Relaxed structures: R-3m RbLaO2(0001) on Fd-3m Si(100)

6 cells of RbLaO2(0001) on 5 of Si(100), with [11-20] along [011]; the film is strained by +3.2% and −0.7% in the plane and −0.7% along its normal. The learned potential PET-MAD placed the film on the substrate, for up to three pairs of terminations. DFT then relaxed up to 6 Å on each side of the interface, with the rest of the substrate held and the rest of the film rigid, and the same atoms of each slab alone.

The interface (10 H, 18 La, 36 O, 18 Rb and 85 Si atoms), relaxed in r2SCAN+rVV10:
167
Lattice="3.8403 0 0 0 19.2015 0 0 0 60.48" pbc="T T F"
H 1.923 1.659 7.721
H 1.923 5.5 7.721
H 1.923 9.34 7.721
H 1.923 13.18 7.721
H 1.923 17.021 7.721
H 1.915 3.691 8.871
H 1.915 7.531 8.871
H 1.915 11.371 8.871
H 1.915 15.211 8.871
H 1.915 19.052 8.871
Si 1.92 2.223 9.095
Si 1.92 6.063 9.095
Si 1.92 9.904 9.095
Si 1.92 13.744 9.095
Si 1.92 17.584 9.095
Si 3.839 1.895 10.386
Si 3.839 5.736 10.386
Si 3.839 9.576 10.386
Si 3.839 13.416 10.386
Si 3.839 17.257 10.386
Si 0 3.818 11.743
Si 0 7.658 11.743
Si 0 11.498 11.743
Si 0 15.339 11.743
Si 0 19.179 11.743
Si 1.92 0.002 13.099
Si 1.92 3.842 13.099
Si 1.92 7.683 13.099
Si 1.92 11.523 13.099
Si 1.92 15.363 13.099
Si 1.92 1.92 14.453
Si 1.92 5.76 14.453
Si 1.92 9.601 14.453
Si 1.92 13.441 14.453
Si 1.92 17.281 14.453
Si 0 1.92 15.811
Si 0 5.76 15.811
Si 0 9.601 15.811
Si 0 13.441 15.811
Si 0 17.281 15.811
Si 0 0 17.169
Si 0 3.84 17.169
Si 0 7.681 17.169
Si 0 11.521 17.169
Si 0 15.361 17.169
Si 1.92 0 18.527
Si 1.92 3.84 18.527
Si 1.92 7.681 18.527
Si 1.92 11.521 18.527
Si 1.92 15.361 18.527
Si 1.92 1.92 19.884
Si 1.92 5.76 19.884
Si 1.92 9.601 19.884
Si 1.92 13.441 19.884
Si 1.92 17.281 19.884
Si 0 1.92 21.242
Si 0 5.76 21.242
Si 0 9.601 21.242
Si 0 13.441 21.242
Si 0 17.281 21.242
Si 0 0 22.6
Si 0 3.84 22.6
Si 0 7.681 22.6
Si 0 11.521 22.6
Si 0 15.361 22.6
Si 1.92 0 23.958
Si 1.92 3.84 23.958
Si 1.92 7.681 23.958
Si 1.92 11.521 23.958
Si 1.92 15.361 23.958
Si 1.92 1.92 25.315
Si 1.92 5.76 25.315
Si 1.92 9.601 25.315
Si 1.92 13.441 25.315
Si 1.92 17.281 25.315
Si 3.839 1.924 26.691
Si 3.837 5.762 26.679
Si 3.836 9.605 26.687
Si 0.002 13.441 26.69
Si 0.004 17.276 26.674
Si 3.825 7.678 28.04
Si 0.012 15.369 28.045
Si 0.004 19.188 28.033
Si 3.833 3.853 28.051
Si 3.832 11.521 28.057
Si 1.932 0.015 29.408
Si 1.905 3.826 29.43
Si 1.889 7.697 29.423
Si 1.907 11.532 29.423
Si 1.943 15.333 29.425
Si 2.454 5.765 30.637
Si 1.372 17.28 30.613
Si 2.247 9.615 30.723
Si 2.024 1.912 30.778
Si 1.828 13.429 30.797
Rb 0.109 1.97 33.847
Rb 0.127 8.331 33.767
Rb 0.038 14.833 33.76
O 2.013 0.812 35.728
O 2.019 7.213 35.683
O 2.001 13.635 35.674
O 0.093 3.811 35.914
O 0.092 10.2 35.874
O 0.085 16.616 35.895
La 0.093 6.029 36.746
La 0.088 12.429 36.71
La 0.089 18.826 36.761
La 2.013 2.834 37.004
La 2.014 9.235 36.966
La 2.003 15.628 36.981
O 2.014 5.03 38.036
O 2.009 11.428 38.002
O 2.008 17.812 38.043
O 0.091 1.685 38.144
O 0.093 8.089 38.122
O 0.086 14.475 38.115
Rb 2.01 0.683 40.087
Rb 0.09 3.883 40.087
Rb 2.01 7.084 40.087
Rb 0.09 10.284 40.087
Rb 2.01 13.484 40.087
Rb 0.09 16.684 40.087
O 2.01 2.814 42.135
O 0.089 6.014 42.135
O 2.01 9.214 42.135
O 0.089 12.415 42.135
O 2.01 15.615 42.135
O 0.089 18.815 42.135
La 0.09 1.75 43.308
La 2.01 4.95 43.308
La 0.09 8.15 43.308
La 2.01 11.35 43.308
La 0.09 14.551 43.308
La 2.01 17.751 43.308
O 2.011 0.684 44.481
O 0.091 3.885 44.481
O 2.011 7.085 44.481
O 0.091 10.285 44.481
O 2.011 13.485 44.481
O 0.091 16.686 44.481
Rb 2.01 2.817 46.529
Rb 0.09 6.017 46.529
Rb 2.01 9.217 46.529
Rb 0.09 12.417 46.529
Rb 2.01 15.617 46.529
Rb 0.09 18.818 46.529
O 0.09 1.818 48.494
O 0.09 8.219 48.494
O 0.09 14.619 48.494
O 2.014 4.891 48.577
O 2.014 11.292 48.577
O 2.014 17.692 48.577
La 2.009 0.686 49.627
La 2.009 7.086 49.627
La 2.009 13.487 49.627
La 0.087 3.905 49.838
La 0.087 10.305 49.838
La 0.087 16.706 49.838
O 0.095 6.107 50.765
O 0.095 12.507 50.765
O 0.095 18.908 50.765
O 2.014 2.711 50.964
O 2.014 9.111 50.964
O 2.014 15.512 50.964
Rb 0.097 1.579 52.717
Rb 0.097 7.979 52.717
Rb 0.097 14.38 52.717

The strained slab of R-3m RbLaO2(0001) alone (18 La, 36 O and 18 Rb atoms), relaxed in r2SCAN+rVV10:
72
Lattice="3.8403 0 0 0 19.2015 0 0 0 32" pbc="T T F"
Rb 0.094 1.972 6.639
Rb 0.093 8.373 6.639
Rb 0.094 14.774 6.639
O 2.014 0.865 8.299
O 2.013 7.265 8.299
O 2.014 13.666 8.299
O 0.093 3.831 8.529
O 0.093 10.231 8.529
O 0.093 16.632 8.529
La 0.093 6.046 9.452
La 0.092 12.446 9.451
La 0.092 18.847 9.452
La 2.013 2.865 9.684
La 2.013 9.266 9.684
La 2.013 15.666 9.684
O 2.014 5.077 10.691
O 2.014 11.478 10.691
O 2.014 17.878 10.691
O 0.093 1.726 10.791
O 0.093 8.127 10.791
O 0.093 14.528 10.791
Rb 2.016 0.734 12.782
Rb 0.096 3.934 12.782
Rb 2.016 7.134 12.782
Rb 0.096 10.335 12.782
Rb 2.016 13.535 12.782
Rb 0.096 16.735 12.782
O 2.016 2.865 14.829
O 0.096 6.065 14.829
O 2.016 9.265 14.829
O 0.096 12.466 14.829
O 2.016 15.666 14.829
O 0.096 18.866 14.829
La 0.096 1.8 16.003
La 2.016 5.001 16.003
La 0.096 8.201 16.003
La 2.016 11.401 16.003
La 0.096 14.601 16.003
La 2.016 17.802 16.003
O 2.017 0.735 17.176
O 0.097 3.935 17.176
O 2.017 7.136 17.176
O 0.097 10.336 17.176
O 2.017 13.536 17.176
O 0.097 16.736 17.176
Rb 2.016 2.867 19.224
Rb 0.096 6.067 19.224
Rb 2.016 9.268 19.224
Rb 0.096 12.468 19.224
Rb 2.016 15.668 19.224
Rb 0.096 18.869 19.224
O 0.096 1.869 21.189
O 0.096 8.269 21.189
O 0.096 14.67 21.189
O 2.02 4.942 21.272
O 2.02 11.343 21.272
O 2.02 17.743 21.272
La 2.016 0.737 22.322
La 2.016 7.137 22.322
La 2.016 13.537 22.322
La 0.093 3.956 22.533
La 0.093 10.356 22.533
La 0.093 16.757 22.533
O 0.102 6.158 23.459
O 0.102 12.558 23.459
O 0.102 18.959 23.459
O 2.021 2.761 23.659
O 2.021 9.162 23.659
O 2.021 15.562 23.659
Rb 0.103 1.63 25.412
Rb 0.103 8.03 25.412
Rb 0.103 14.431 25.412
